Relaxed crystal structures

Li9Ni4Sn11 (Cmmm), relaxed in r2SCAN:
{"group": "Cmmm", "cell": {"a": 13.634, "b": 19.946, "c": 3.246}, "sites": [["Li", "2a", 0, 0, 0], ["Li", "8p", 0.1017, 0.2385, 0], ["Li", "8p", 0.1476, 0.4292, 0], ["Ni", "8p", 0.1489, 0.102, 0], ["Sn", "2c", 0.5, 0, 0.5], ["Sn", "4h", 0.19, 0, 0.5], ["Sn", "4j", 0, 0.1318, 0.5], ["Sn", "4j", 0, 0.3429, 0.5], ["Sn", "8q", 0.2418, 0.3273, 0.5]]}

Mg11Ni4Cd9 (Cmmm), relaxed in r2SCAN:
{"group": "Cmmm", "cell": {"a": 13.602, "b": 20.263, "c": 3.231}, "sites": [["Mg", "2a", 0, 0, 0], ["Mg", "4g", 0.312, 0, 0], ["Mg", "4i", 0, 0.1572, 0], ["Mg", "4i", 0, 0.3728, 0], ["Mg", "8p", 0.2479, 0.1699, 0], ["Ni", "8q", 0.1461, 0.4019, 0.5], ["Cd", "2c", 0.5, 0, 0.5], ["Cd", "8q", 0.1072, 0.2629, 0.5], ["Cd", "8q", 0.1509, 0.0724, 0.5]]}

Tb11Ni4Zn9 (Cmmm), relaxed in r2SCAN:
{"group": "Cmmm", "cell": {"a": 13.831, "b": 20.767, "c": 3.502}, "sites": [["Tb", "2a", 0, 0, 0], ["Tb", "4g", 0.3049, 0, 0], ["Tb", "4i", 0, 0.1685, 0], ["Tb", "4i", 0, 0.3733, 0], ["Tb", "8p", 0.2434, 0.17, 0], ["Ni", "8q", 0.1527, 0.3988, 0.5], ["Zn", "2c", 0.5, 0, 0.5], ["Zn", "8q", 0.0999, 0.2683, 0.5], ["Zn", "8q", 0.1483, 0.069, 0.5]]}

La11Mg9Ag4 (Cmmm), relaxed in r2SCAN:
{"group": "Cmmm", "cell": {"a": 15.609, "b": 23.536, "c": 3.879}, "sites": [["La", "2a", 0, 0, 0], ["La", "4g", 0.2977, 0, 0], ["La", "4i", 0, 0.1617, 0], ["La", "4i", 0, 0.3706, 0], ["La", "8p", 0.2348, 0.1772, 0], ["Mg", "2c", 0.5, 0, 0.5], ["Mg", "8q", 0.102, 0.2656, 0.5], ["Mg", "8q", 0.1433, 0.0726, 0.5], ["Ag", "8q", 0.1537, 0.3994, 0.5]]}

Y11Rh4In9 (Cmmm), relaxed in r2SCAN:
{"group": "Cmmm", "cell": {"a": 14.554, "b": 21.803, "c": 3.673}, "sites": [["Y", "2a", 0, 0, 0], ["Y", "4g", 0.3116, 0, 0], ["Y", "4i", 0, 0.1623, 0], ["Y", "4i", 0, 0.3748, 0], ["Y", "8p", 0.2463, 0.1689, 0], ["Rh", "8q", 0.154, 0.3981, 0.5], ["In", "2c", 0.5, 0, 0.5], ["In", "8q", 0.104, 0.2644, 0.5], ["In", "8q", 0.1473, 0.0706, 0.5]]}
